Relaxed point defects in Ba4ZrO6 (R-3c)

Each is one defect in a periodic cell, named by the atoms that it adds and removes. Nearby atoms may have rearranged, and its site needn't be the most stable one. Unless it was free, the lattice is the bulk crystal's, which may come from another functional.

W in place of one Zr atom (Ba24O36WZr5, charge +2), loosely relaxed in r2SCAN:
66
Lattice="5.2062 9.0174 0 10.4124 0 0 0 0 -12.9262" pbc="T T T"
O 9.38 4.59 -12.009
O 12.157 5.827 -12.008
O 9.701 7.615 -12.009
Ba 5.206 3.003 -11.856
O 1.579 0.146 -11.803
O 9.497 1.293 -11.804
Ba 11.88 3.041 -11.818
Ba 7.115 6.228 -11.831
O 4.543 7.576 -11.8
Ba 12.248 8.769 -11.827
Zr 10.411 6.011 -10.76
O 6.287 1.625 -9.887
O 3.47 2.761 -9.886
O 5.863 4.633 -9.886
Ba 10.411 0.002 -9.653
Ba 8.974 9.01 -9.654
Ba 8.545 3.263 -9.649
Ba 13.714 5.755 -9.644
O 11.128 4.433 -9.526
O 8.685 6.178 -9.526
O 11.419 7.426 -9.528
Zr 5.207 3.005 -8.638
O 9.724 1.588 -7.717
O 14.586 7.623 -7.716
O 6.926 8.818 -7.717
Ba 7.094 0.254 -7.538
Ba 1.876 2.757 -7.538
Ba 6.645 6.006 -7.527
Ba 10.414 6.012 -7.517
O 4.536 1.402 -7.407
O 6.932 3.225 -7.408
O 4.153 4.385 -7.406
Zr -0.001 -0.001 -6.462
O 11.464 4.63 -5.52
O 8.689 5.792 -5.52
O 11.084 7.614 -5.519
Ba 5.209 3.007 -5.411
Ba 8.967 3.007 -5.393
Ba 13.744 6.257 -5.392
Ba 8.526 8.764 -5.387
O 8.691 0.197 -5.206
O 1.032 1.394 -5.21
O 5.895 7.43 -5.206
Zr 10.412 6.012 -4.287
O 4.197 1.593 -3.398
O 6.931 2.838 -3.398
O 4.489 4.583 -3.397
Ba 0.001 0 -3.27
Ba 6.639 0.009 -3.272
Ba 1.901 3.26 -3.28
Ba 7.075 5.748 -3.279
O 9.757 4.384 -3.039
O 12.151 6.255 -3.04
O 9.331 7.391 -3.039
Zr 5.207 3.004 -2.164
Ba 3.375 0.246 -1.099
O 11.077 1.44 -1.122
Ba 8.504 2.789 -1.098
Ba 3.743 5.979 -1.102
Ba 10.41 6.015 -1.07
O 6.126 7.722 -1.125
O 14.037 8.871 -1.126
O 5.917 1.401 -0.915
O 3.459 3.191 -0.917
O 6.24 4.426 -0.916
W 5.205 9.014 -0.002

W in place of one Zr atom (Ba24O36WZr5, atomic moments summing to 1.7 μB), loosely relaxed in r2SCAN:
66
Lattice="5.2062 9.0174 0 10.4124 0 0 0 0 -12.9262" pbc="T T T"
O 9.374 4.597 -12.007
O 12.129 5.81 -12.014
O 9.704 7.602 -12.005
Ba 5.227 3.011 -11.855
Ba 7.064 6.289 -11.856
Ba 12.296 8.747 -11.852
O 9.427 1.346 -11.758
Ba 11.873 3.003 -11.848
O 1.697 0.206 -11.747
O 4.485 7.453 -11.729
Zr 10.401 6.003 -10.766
O 6.27 1.623 -9.871
O 3.483 2.784 -9.875
O 5.879 4.613 -9.867
Ba 3.758 0.003 -9.69
Ba 8.542 3.254 -9.686
Ba 13.73 5.768 -9.689
Ba 5.212 9.012 -9.725
O 11.104 4.418 -9.514
O 8.681 6.199 -9.517
O 11.434 7.407 -9.521
Zr 5.205 3.007 -8.625
O 9.725 1.593 -7.713
O 14.58 7.619 -7.709
O 6.934 8.811 -7.707
Ba 7.099 0.249 -7.547
Ba 1.874 2.749 -7.549
Ba 6.644 6.013 -7.537
Ba 10.41 6.016 -7.527
O 4.529 1.404 -7.389
O 6.938 3.217 -7.391
O 4.158 4.392 -7.384
Zr 5.206 9.016 -6.463
O 11.46 4.624 -5.542
O 8.683 5.799 -5.537
O 11.09 7.612 -5.535
Ba 5.212 3.003 -5.4
Ba 8.971 3.004 -5.384
Ba 13.746 6.267 -5.38
Ba 8.518 8.765 -5.378
O 8.684 0.205 -5.218
O 1.037 1.399 -5.219
O 5.892 7.424 -5.21
Zr 10.413 6.008 -4.3
O 4.184 1.61 -3.406
O 6.936 2.817 -3.408
O 4.513 4.598 -3.411
Ba 10.409 0.009 -3.201
Ba 1.887 3.245 -3.236
Ba 7.079 5.76 -3.243
Ba 11.859 9.014 -3.233
O 9.741 4.404 -3.057
O 12.137 6.231 -3.051
O 9.349 7.394 -3.054
Zr 5.217 3.012 -2.159
O 11.134 1.563 -1.195
O 6.192 7.669 -1.168
O 13.922 8.809 -1.179
Ba 3.323 0.269 -1.077
Ba 8.554 2.725 -1.07
Ba 3.745 6.013 -1.074
Ba 10.393 6.007 -1.071
O 5.913 1.414 -0.92
O 3.488 3.207 -0.911
O 6.245 4.42 -0.921
W 5.206 9.016 0

W in place of one Zr atom (Ba24O36WZr5, charge -2, atomic moments summing to 2.9 μB), loosely relaxed in r2SCAN:
66
Lattice="5.2062 9.0174 0 10.4124 0 0 0 0 -12.9262" pbc="T T T"
O 9.374 4.613 -11.998
O 12.129 5.805 -11.995
O 9.712 7.593 -11.998
Ba 5.207 3.016 -11.853
Ba 11.83 2.953 -11.863
Ba 7.052 6.313 -11.864
Ba 12.35 8.756 -11.871
O 1.727 0.178 -11.696
O 9.394 1.406 -11.699
O 4.491 7.43 -11.698
Zr 10.407 6.008 -10.776
O 6.246 1.615 -9.856
O 3.48 2.807 -9.855
O 5.892 4.603 -9.848
Ba 3.744 0.002 -9.719
Ba 8.541 3.231 -9.723
Ba 13.745 5.778 -9.717
Ba 15.615 9.013 -9.744
O 11.101 4.414 -9.511
O 8.681 6.203 -9.514
O 11.442 7.413 -9.522
Zr 5.204 3.006 -8.629
O 9.725 1.601 -7.702
O 14.571 7.623 -7.7
O 6.931 8.808 -7.704
Ba 7.091 0.246 -7.551
Ba 1.874 2.757 -7.553
Ba 6.653 6.017 -7.546
Ba 10.418 6.022 -7.54
O 4.518 1.408 -7.375
O 6.938 3.211 -7.373
O 4.167 4.399 -7.372
Zr 5.205 9.016 -6.463
O 11.452 4.615 -5.554
O 8.684 5.804 -5.554
O 11.101 7.61 -5.546
Ba 5.204 3.001 -5.385
Ba 8.964 3.001 -5.371
Ba 13.745 6.259 -5.38
Ba 8.524 8.764 -5.376
O 8.686 0.208 -5.221
O 1.047 1.394 -5.23
O 5.891 7.417 -5.221
Zr 10.415 6.009 -4.297
O 4.177 1.603 -3.408
O 6.935 2.812 -3.411
O 4.515 4.604 -3.413
Ba 10.419 0.014 -3.182
Ba 1.871 3.23 -3.208
Ba 7.08 5.782 -3.209
Ba 11.875 9.014 -3.199
O 9.729 4.414 -3.073
O 12.141 6.207 -3.073
O 9.374 7.4 -3.071
Zr 5.209 3.008 -2.15
O 11.128 1.587 -1.223
O 6.224 7.609 -1.228
O 13.894 8.837 -1.23
Ba 3.268 0.259 -1.061
Ba 8.564 2.698 -1.064
Ba 10.414 6.008 -1.071
Ba 3.786 6.063 -1.054
O 5.903 1.425 -0.926
O 3.487 3.211 -0.929
O 6.243 4.404 -0.931
W 5.207 9.016 0.001

W in place of one Zr atom (Ba24O36WZr5, charge -4), relaxed in r2SCAN:
66
Lattice="5.2062 9.0174 0 10.4124 0 0 0 0 -12.9262" pbc="T T T"
W 0.002 0.001 -12.914
O 9.388 4.6 -11.968
O 12.133 5.828 -11.969
O 9.7 7.611 -11.978
Ba 5.223 2.997 -11.861
Ba 12.301 8.761 -11.856
O 1.681 0.186 -11.769
O 9.409 1.388 -11.785
Ba 11.869 3.007 -11.833
Ba 7.064 6.235 -11.836
O 4.526 7.422 -11.772
Zr 10.41 6.01 -10.738
O 6.254 1.613 -9.858
O 3.489 2.803 -9.858
O 5.882 4.603 -9.843
Ba 15.595 9 -9.773
Ba 3.708 -0.001 -9.717
Ba 8.55 3.216 -9.665
Ba 3.343 5.768 -9.669
O 11.109 4.422 -9.49
O 8.687 6.215 -9.505
O 11.44 7.427 -9.513
Zr 5.213 2.993 -8.623
O 9.712 1.587 -7.693
O 14.591 7.605 -7.686
O 6.937 8.822 -7.69
Ba 7.096 0.22 -7.556
Ba 1.871 2.746 -7.555
Ba 6.655 6.016 -7.53
Ba 10.415 6.017 -7.514
O 4.532 1.383 -7.397
O 6.936 3.195 -7.378
O 4.166 4.388 -7.381
Zr 0 0 -6.451
O 11.451 4.627 -5.52
O 8.684 5.821 -5.524
O 11.088 7.632 -5.503
Ba 5.203 3.001 -5.387
Ba 8.962 3.001 -5.372
Ba 13.747 6.271 -5.345
Ba 8.523 8.796 -5.347
O 8.683 0.194 -5.212
O 1.028 1.411 -5.216
O 5.908 7.432 -5.209
Zr 10.406 6.023 -4.281
O 4.175 1.593 -3.39
O 6.932 2.799 -3.396
O 4.514 4.6 -3.413
Ba 6.7 0.002 -3.185
Ba 12.277 3.247 -3.232
Ba 7.069 5.802 -3.238
Ba 0.024 0.016 -3.13
O 9.737 4.414 -3.055
O 12.131 6.213 -3.044
O 9.364 7.405 -3.044
Zr 5.207 3.01 -2.163
O 11.097 1.599 -1.133
Ba 8.553 2.782 -1.065
Ba 3.751 6.013 -1.067
O 6.217 7.631 -1.118
O 13.94 8.839 -1.133
Ba 3.319 0.255 -1.047
Ba 10.396 6.023 -1.04
O 5.913 1.408 -0.923
O 3.487 3.199 -0.931
O 6.234 4.418 -0.936

W in place of one Zr atom (Ba24O36WZr5, charge -1, atomic moments summing to 2.5 μB), loosely relaxed in r2SCAN:
66
Lattice="5.2062 9.0174 0 10.4124 0 0 0 0 -12.9262" pbc="T T T"
W 0.01 0.001 -12.92
O 9.383 4.616 -12.005
O 12.143 5.808 -12.003
O 9.733 7.604 -12.006
Ba 11.838 2.956 -11.863
Ba 7.064 6.319 -11.859
Ba 12.357 8.758 -11.864
Ba 5.213 3.013 -11.846
O 1.74 0.189 -11.683
O 9.394 1.403 -11.682
O 4.513 7.423 -11.688
Zr 10.422 6.01 -10.771
O 6.251 1.613 -9.858
O 3.485 2.804 -9.855
O 5.898 4.602 -9.853
Ba 3.75 0.001 -9.709
Ba 8.547 3.238 -9.709
Ba 3.347 5.776 -9.709
Ba 5.216 9.003 -9.741
O 11.113 4.417 -9.512
O 8.694 6.207 -9.52
O 11.458 7.411 -9.518
Zr 5.213 3.005 -8.619
O 9.734 1.594 -7.702
O 14.585 7.621 -7.694
O 6.94 8.815 -7.698
Ba 7.102 0.25 -7.544
Ba 1.884 2.755 -7.539
Ba 6.66 6.021 -7.546
Ba 10.417 6.022 -7.539
O 4.53 1.407 -7.372
O 6.942 3.214 -7.371
O 4.176 4.398 -7.366
Zr 0.009 0 -6.456
O 11.459 4.622 -5.549
O 8.692 5.805 -5.542
O 11.106 7.612 -5.542
Ba 5.214 2.998 -5.374
Ba 8.976 2.997 -5.367
Ba 13.752 6.26 -5.369
Ba 8.534 8.77 -5.374
O 8.695 0.201 -5.216
O 1.05 1.396 -5.217
O 5.901 7.423 -5.21
Zr 10.422 6.013 -4.296
O 4.177 1.606 -3.395
O 6.941 2.81 -3.395
O 4.522 4.601 -3.4
Ba 6.681 0 -3.203
Ba 10.416 0.014 -3.171
Ba 1.878 3.246 -3.207
Ba 7.088 5.778 -3.202
O 9.737 4.418 -3.061
O 12.149 6.216 -3.058
O 9.385 7.405 -3.057
Zr 5.214 3.007 -2.143
O 11.125 1.596 -1.225
O 6.242 7.615 -1.231
O 13.896 8.83 -1.229
Ba 8.572 2.699 -1.057
Ba 10.42 6.006 -1.066
Ba 3.28 0.257 -1.046
Ba 3.798 6.062 -1.049
O 5.902 1.414 -0.906
O 3.493 3.209 -0.91
O 6.253 4.401 -0.908

W in place of one Zr atom (Ba24O36WZr5, charge +1, atomic moments summing to 0.8 μB), loosely relaxed in r2SCAN:
66
Lattice="5.2062 9.0174 0 10.4124 0 0 0 0 -12.9262" pbc="T T T"
O 9.375 4.6 -12.006
O 12.144 5.819 -12.005
O 9.705 7.61 -12.006
Ba 5.208 3.001 -11.863
Ba 12.265 8.773 -11.853
O 1.643 0.175 -11.804
O 9.427 1.333 -11.806
Ba 11.861 3.013 -11.844
Ba 7.099 6.245 -11.847
O 4.528 7.501 -11.807
Zr 10.406 6.011 -10.761
O 6.276 1.624 -9.88
O 3.469 2.765 -9.883
O 5.856 4.628 -9.882
Ba 10.408 0.001 -9.74
Ba 8.533 3.26 -9.675
Ba 13.715 5.759 -9.662
Ba 8.959 9.012 -9.678
O 11.114 4.425 -9.523
O 8.683 6.189 -9.517
O 11.424 7.422 -9.524
Zr 5.202 3.005 -8.636
O 9.722 1.588 -7.724
O 14.584 7.626 -7.724
O 6.92 8.821 -7.726
Ba 7.094 0.249 -7.541
Ba 1.873 2.761 -7.541
Ba 6.647 6.011 -7.537
Ba 10.413 6.008 -7.521
O 4.528 1.399 -7.406
O 6.929 3.22 -7.404
O 4.156 4.39 -7.401
Zr 10.409 0 -6.464
O 11.457 4.628 -5.524
O 8.683 5.797 -5.525
O 11.083 7.611 -5.523
Ba 5.202 3.002 -5.409
Ba 8.968 3.009 -5.389
Ba 13.739 6.261 -5.39
Ba 8.519 8.764 -5.38
O 8.693 0.199 -5.201
O 1.029 1.391 -5.209
O 5.889 7.43 -5.207
Zr 10.407 6.011 -4.288
O 4.177 1.601 -3.407
O 6.926 2.825 -3.405
O 4.494 4.59 -3.409
Ba 1.886 3.255 -3.262
Ba 7.073 5.758 -3.261
Ba 6.642 0.001 -3.25
Ba 5.211 9.016 -3.19
O 9.748 4.39 -3.042
O 12.142 6.247 -3.045
O 9.331 7.388 -3.041
Zr 5.198 3.005 -2.167
Ba 3.345 0.25 -1.08
O 11.077 1.514 -1.123
Ba 8.516 2.77 -1.074
Ba 3.75 6.001 -1.087
Ba 10.405 6.012 -1.065
O 6.179 7.678 -1.122
O 13.967 8.839 -1.131
O 5.902 1.407 -0.925
O 3.462 3.201 -0.922
O 6.238 4.415 -0.925
W 10.408 0 -0.001

W in place of one Zr atom (Ba24O36WZr5, charge +2), relaxed in HSE06:
66
Lattice="5.2062 9.0174 0 10.4124 0 0 0 0 -12.9262" pbc="T T T"
O 9.382 4.595 -11.999
O 12.152 5.824 -11.998
O 9.704 7.609 -12.002
Ba 5.205 3.01 -11.862
O 1.576 0.149 -11.803
O 9.494 1.286 -11.802
Ba 11.874 3.045 -11.824
Ba 7.119 6.225 -11.827
O 4.551 7.577 -11.805
Ba 12.245 8.76 -11.826
Zr 10.412 6.011 -10.754
O 6.29 1.64 -9.891
O 3.477 2.751 -9.888
O 5.847 4.629 -9.887
Ba 5.207 9.012 -9.657
Ba 8.527 3.292 -9.629
Ba 13.703 5.731 -9.628
Ba 9.005 9.009 -9.631
O 11.119 4.434 -9.523
O 8.692 6.188 -9.526
O 11.425 7.416 -9.526
Zr 5.206 3.005 -8.636
O 9.734 1.582 -7.722
O 14.584 7.633 -7.717
O 6.917 8.81 -7.719
Ba 7.097 0.269 -7.536
Ba 1.891 2.742 -7.535
Ba 6.63 6.004 -7.532
Ba 10.411 6.015 -7.516
O 4.547 1.407 -7.403
O 6.922 3.231 -7.403
O 4.154 4.373 -7.399
Zr -0.001 -0.001 -6.463
O 11.464 4.643 -5.527
O 8.697 5.786 -5.523
O 11.072 7.609 -5.522
Ba 5.208 3.001 -5.41
Ba 8.986 3.013 -5.392
Ba 13.729 6.273 -5.392
Ba 8.521 8.748 -5.39
O 8.701 0.206 -5.206
O 1.033 1.383 -5.209
O 5.884 7.435 -5.202
Zr 10.412 6.011 -4.29
O 4.193 1.6 -3.399
O 6.926 2.828 -3.399
O 4.499 4.582 -3.402
Ba 6.613 0.007 -3.293
Ba 10.412 0.006 -3.268
Ba 1.915 3.285 -3.298
Ba 7.092 5.723 -3.297
O 9.772 4.387 -3.038
O 12.142 6.265 -3.039
O 9.328 7.376 -3.035
Zr 5.207 3.005 -2.171
Ba 3.373 0.255 -1.1
O 11.068 1.439 -1.121
Ba 8.5 2.791 -1.099
Ba 3.744 5.97 -1.101
Ba 10.415 6.008 -1.064
O 6.124 7.73 -1.123
O 14.043 8.867 -1.122
O 5.914 1.407 -0.923
O 3.466 3.192 -0.927
O 6.237 4.421 -0.927
W 0.001 0 0.001

W in place of one Zr atom (Ba24O36WZr5, charge +1, atomic moments summing to 0.9 μB), relaxed in HSE06:
66
Lattice="5.2062 9.0174 0 10.4124 0 0 0 0 -12.9262" pbc="T T T"
O 9.376 4.606 -12.001
O 12.137 5.819 -12
O 9.708 7.603 -12.004
Ba 5.202 3.008 -11.861
O 1.637 0.182 -11.802
O 9.427 1.325 -11.802
Ba 11.858 3.022 -11.844
Ba 7.102 6.249 -11.845
O 4.539 7.504 -11.805
Ba 12.267 8.761 -11.847
Zr 10.408 6.012 -10.758
O 6.277 1.64 -9.885
O 3.478 2.76 -9.883
O 5.847 4.621 -9.883
Ba 8.527 3.28 -9.656
Ba 13.709 5.742 -9.653
Ba 8.986 9.013 -9.658
Ba 15.614 9.012 -9.725
O 11.106 4.431 -9.518
O 8.69 6.198 -9.519
O 11.429 7.41 -9.522
Zr 5.202 3.005 -8.634
O 9.727 1.583 -7.725
O 14.58 7.633 -7.72
O 6.913 8.812 -7.722
Ba 7.101 0.263 -7.546
Ba 1.877 2.74 -7.547
Ba 6.627 6.012 -7.544
Ba 10.409 6.016 -7.519
O 4.539 1.406 -7.401
O 6.92 3.227 -7.401
O 4.151 4.376 -7.397
Zr 10.407 0 -6.464
O 11.458 4.638 -5.53
O 8.69 5.789 -5.528
O 11.071 7.61 -5.526
Ba 5.203 3.001 -5.409
Ba 8.983 3.003 -5.386
Ba 13.732 6.279 -5.385
Ba 8.509 8.752 -5.379
O 8.697 0.205 -5.205
O 1.029 1.385 -5.211
O 5.882 7.434 -5.206
Zr 10.408 6.012 -4.294
O 4.18 1.608 -3.407
O 6.919 2.817 -3.408
O 4.505 4.587 -3.41
Ba 6.625 0.003 -3.268
Ba 1.902 3.273 -3.273
Ba 7.084 5.738 -3.272
Ba 10.411 0.003 -3.203
O 9.761 4.394 -3.047
O 12.132 6.254 -3.046
O 9.334 7.376 -3.042
Zr 5.201 3.005 -2.17
Ba 3.342 0.255 -1.084
O 11.067 1.512 -1.122
Ba 8.506 2.767 -1.082
Ba 3.751 5.995 -1.085
Ba 10.41 6.006 -1.068
O 6.18 7.689 -1.125
O 13.97 8.834 -1.129
O 5.898 1.411 -0.925
O 3.473 3.199 -0.926
O 6.234 4.411 -0.927
W 10.406 -0.001 -0.001

W in place of one Zr atom (Ba24O36WZr5, atomic moments summing to 1.8 μB), relaxed in HSE06:
66
Lattice="5.2062 9.0174 0 10.4124 0 0 0 0 -12.9262" pbc="T T T"
O 9.367 4.609 -11.998
O 12.117 5.804 -12.011
O 9.714 7.598 -12.003
Ba 5.231 3.014 -11.86
Ba 11.858 2.994 -11.861
Ba 7.059 6.311 -11.865
Ba 12.31 8.741 -11.861
O 9.427 1.344 -11.756
O 1.695 0.216 -11.746
O 4.487 7.448 -11.724
Zr 10.399 6.005 -10.766
O 6.271 1.635 -9.873
O 3.494 2.781 -9.878
O 5.869 4.609 -9.865
Ba 3.776 0.006 -9.692
Ba 8.532 3.269 -9.683
Ba 13.721 5.752 -9.692
Ba 5.212 9.01 -9.746
O 11.092 4.423 -9.516
O 8.687 6.211 -9.517
O 11.439 7.399 -9.526
Zr 5.206 3.006 -8.625
O 9.732 1.585 -7.718
O 14.583 7.628 -7.711
O 6.923 8.806 -7.71
Ba 1.878 2.742 -7.552
Ba 7.104 0.258 -7.55
Ba 6.634 6.011 -7.54
Ba 10.412 6.02 -7.531
O 4.537 1.408 -7.39
O 6.929 3.219 -7.388
O 4.162 4.38 -7.383
Zr 5.206 9.016 -6.463
O 11.457 4.635 -5.543
O 8.691 5.796 -5.539
O 11.082 7.608 -5.534
Ba 5.209 3 -5.395
Ba 8.982 3.005 -5.382
Ba 13.742 6.273 -5.378
Ba 8.513 8.756 -5.375
O 8.694 0.209 -5.215
O 1.035 1.389 -5.217
O 5.885 7.432 -5.206
Zr 10.412 6.009 -4.3
O 4.179 1.618 -3.401
O 6.93 2.806 -3.408
O 4.525 4.594 -3.409
Ba 10.408 0.01 -3.18
Ba 1.896 3.261 -3.233
Ba 7.089 5.746 -3.246
Ba 11.842 9.012 -3.231
O 9.75 4.407 -3.059
O 9.348 7.381 -3.052
O 12.126 6.235 -3.049
Zr 5.219 3.011 -2.159
O 11.132 1.569 -1.2
O 6.192 7.672 -1.17
O 13.925 8.8 -1.18
Ba 3.309 0.275 -1.068
Ba 8.558 2.704 -1.061
Ba 3.759 6.022 -1.061
Ba 10.389 6.004 -1.066
O 5.904 1.418 -0.922
O 3.5 3.212 -0.914
O 6.252 4.408 -0.929
W 5.206 9.016 0

W in place of one Zr atom (Ba24O36WZr5, charge -1, atomic moments summing to 2.7 μB), loosely relaxed in HSE06:
66
Lattice="5.2062 9.0174 0 10.4124 0 0 0 0 -12.9262" pbc="T T T"
W 0.009 0 -12.918
O 9.387 4.627 -12.005
O 12.135 5.807 -12.004
O 9.739 7.597 -12.007
Ba 11.824 2.949 -11.861
Ba 7.069 6.326 -11.864
Ba 12.363 8.761 -11.866
Ba 5.216 3.012 -11.844
O 1.757 0.197 -11.669
O 9.379 1.41 -11.664
O 4.51 7.405 -11.67
Zr 10.421 6.011 -10.775
O 6.251 1.626 -9.85
O 3.496 2.799 -9.849
O 5.888 4.597 -9.845
Ba 3.768 0.005 -9.708
Ba 8.544 3.255 -9.707
Ba 3.33 5.76 -9.703
Ba 5.218 9.011 -9.741
O 11.098 4.423 -9.513
O 8.705 6.224 -9.518
O 11.461 7.398 -9.519
Zr 5.213 3.006 -8.613
O 9.74 1.589 -7.699
O 14.59 7.628 -7.693
O 6.933 8.811 -7.693
Ba 7.113 0.252 -7.541
Ba 1.88 2.749 -7.544
Ba 6.651 6.018 -7.541
Ba 10.42 6.018 -7.538
O 4.538 1.412 -7.369
O 6.934 3.213 -7.37
O 4.175 4.385 -7.362
Zr 0.008 0.001 -6.456
O 11.461 4.631 -5.549
O 8.702 5.804 -5.545
O 11.097 7.606 -5.544
Ba 5.219 3 -5.376
Ba 8.983 3 -5.373
Ba 13.755 6.272 -5.372
Ba 8.523 8.764 -5.369
O 8.703 0.207 -5.217
O 1.047 1.391 -5.221
O 5.896 7.43 -5.214
Zr 10.421 6.012 -4.301
O 4.175 1.622 -3.396
O 6.931 2.795 -3.395
O 4.537 4.595 -3.403
Ba 0.009 0.007 -3.171
Ba 1.892 3.255 -3.207
Ba 7.091 5.766 -3.208
Ba 11.866 9.013 -3.205
O 9.746 4.42 -3.068
O 12.14 6.218 -3.066
O 9.385 7.391 -3.062
Zr 5.214 3.008 -2.139
O 11.124 1.612 -1.241
O 6.257 7.607 -1.246
O 13.88 8.821 -1.244
Ba 3.271 0.259 -1.051
Ba 10.421 6.006 -1.07
Ba 3.81 6.069 -1.051
Ba 8.565 2.691 -1.046
O 5.895 1.422 -0.907
O 3.501 3.212 -0.908
O 6.249 4.393 -0.91

W in place of one Zr atom (Ba24O36WZr5, charge -4), relaxed in HSE06:
66
Lattice="5.2062 9.0174 0 10.4124 0 0 0 0 -12.9262" pbc="T T T"
W 0.002 0.002 -12.915
O 9.384 4.604 -11.959
O 12.12 5.818 -11.961
O 9.695 7.593 -11.976
Ba 5.226 3 -11.862
Ba 12.303 8.746 -11.862
O 1.667 0.192 -11.789
O 9.401 1.38 -11.799
Ba 11.862 3.011 -11.83
Ba 7.067 6.231 -11.837
O 4.527 7.418 -11.784
Zr 10.406 6.008 -10.734
O 6.255 1.628 -9.864
O 3.502 2.807 -9.857
O 5.88 4.602 -9.838
Ba 15.589 8.997 -9.79
Ba 3.333 5.762 -9.653
Ba 8.923 9.016 -9.72
Ba 8.556 3.209 -9.646
O 11.098 4.431 -9.484
O 8.694 6.223 -9.502
O 11.436 7.42 -9.517
Zr 5.217 2.993 -8.624
O 9.711 1.575 -7.69
O 14.596 7.614 -7.679
O 6.929 8.825 -7.686
Ba 7.097 0.215 -7.567
Ba 1.875 2.734 -7.565
Ba 6.651 6.023 -7.529
Ba 10.416 6.016 -7.508
O 4.545 1.385 -7.406
O 6.93 3.194 -7.381
O 4.176 4.377 -7.385
Zr 0.001 0.001 -6.45
O 11.442 4.637 -5.514
O 8.689 5.821 -5.52
O 11.074 7.632 -5.492
Ba 5.202 3.001 -5.392
Ba 8.965 2.995 -5.374
Ba 13.741 6.286 -5.337
Ba 8.522 8.801 -5.339
O 8.691 0.194 -5.214
O 1.024 1.405 -5.221
O 5.91 7.445 -5.211
Zr 10.401 6.023 -4.28
O 4.18 1.599 -3.384
O 6.927 2.792 -3.399
O 4.523 4.587 -3.42
Ba 7.062 5.808 -3.258
Ba 6.691 0 -3.178
Ba 12.285 3.254 -3.246
Ba 0.031 0.023 -3.112
O 9.738 4.415 -3.061
O 12.117 6.207 -3.044
O 9.363 7.389 -3.038
Zr 5.213 3.011 -2.168
O 11.099 1.602 -1.122
Ba 8.553 2.784 -1.065
Ba 3.756 6.009 -1.075
O 6.222 7.642 -1.106
O 13.955 8.833 -1.113
Ba 3.319 0.267 -1.041
Ba 10.393 6.019 -1.039
O 5.92 1.427 -0.923
O 3.501 3.206 -0.94
O 6.237 4.415 -0.945

Br in place of one O atom (Ba24BrO35Zr6, charge +1), loosely relaxed in r2SCAN:
66
Lattice="5.2062 9.0174 0 10.4124 0 0 0 0 -12.9262" pbc="T T T"
O 9.409 4.678 -12.147
O 12.166 5.872 -12.007
Ba 7.087 6.31 -11.95
O 9.743 7.676 -12.016
Ba 5.051 2.999 -11.858
Ba 11.817 3.005 -11.8
Ba 12.293 8.794 -11.848
O 1.742 0.198 -11.725
O 9.401 1.383 -11.662
O 4.541 7.399 -11.736
Zr 10.43 6.062 -10.787
Ba 8.286 3.435 -10.176
O 6.189 1.604 -9.902
O 5.83 4.607 -9.901
O 3.444 2.795 -9.798
Ba 5.296 8.812 -9.755
Ba 3.763 0.001 -9.696
Ba 13.698 5.729 -9.672
O 11.101 4.449 -9.647
O 8.645 6.203 -9.593
O 11.396 7.392 -9.463
Zr 5.248 2.985 -8.623
Br 9.6 2.029 -7.913
O 14.601 7.66 -7.693
O 6.906 8.829 -7.671
Ba 10.35 5.77 -7.561
Ba 6.702 5.922 -7.567
Ba 6.989 0.11 -7.517
Ba 2.124 2.745 -7.384
O 6.905 3.257 -7.41
O 4.195 4.418 -7.357
O 4.538 1.418 -7.326
Zr 5.294 8.806 -6.338
O 11.066 7.542 -5.622
O 11.483 4.581 -5.484
O 8.688 5.719 -5.494
Ba 5.312 3.046 -5.378
Ba 13.722 6.189 -5.37
O 8.71 0.166 -5.252
Ba 8.594 8.759 -5.347
O 1.018 1.332 -5.21
O 5.928 7.322 -5.179
Ba 8.963 3.009 -5.052
Zr 10.433 6.011 -4.305
O 4.213 1.62 -3.425
O 4.556 4.604 -3.391
O 6.969 2.801 -3.329
Ba 1.903 3.24 -3.201
Ba 7.098 5.787 -3.175
Ba 11.856 9.015 -3.204
Ba 15.597 8.999 -3.192
O 12.177 6.247 -3.096
O 9.405 7.43 -3.091
O 9.755 4.441 -2.982
Zr 5.205 3.01 -2.136
O 11.082 1.593 -1.266
O 6.251 7.632 -1.267
O 13.876 8.827 -1.239
Ba 3.337 0.254 -1.086
Ba 8.538 2.779 -1.076
Ba 3.759 6.019 -1.076
Ba 10.487 6.109 -1.083
O 3.449 3.203 -0.952
O 5.876 1.416 -0.887
O 6.229 4.394 -0.863
Zr 10.402 0.024 -0.011
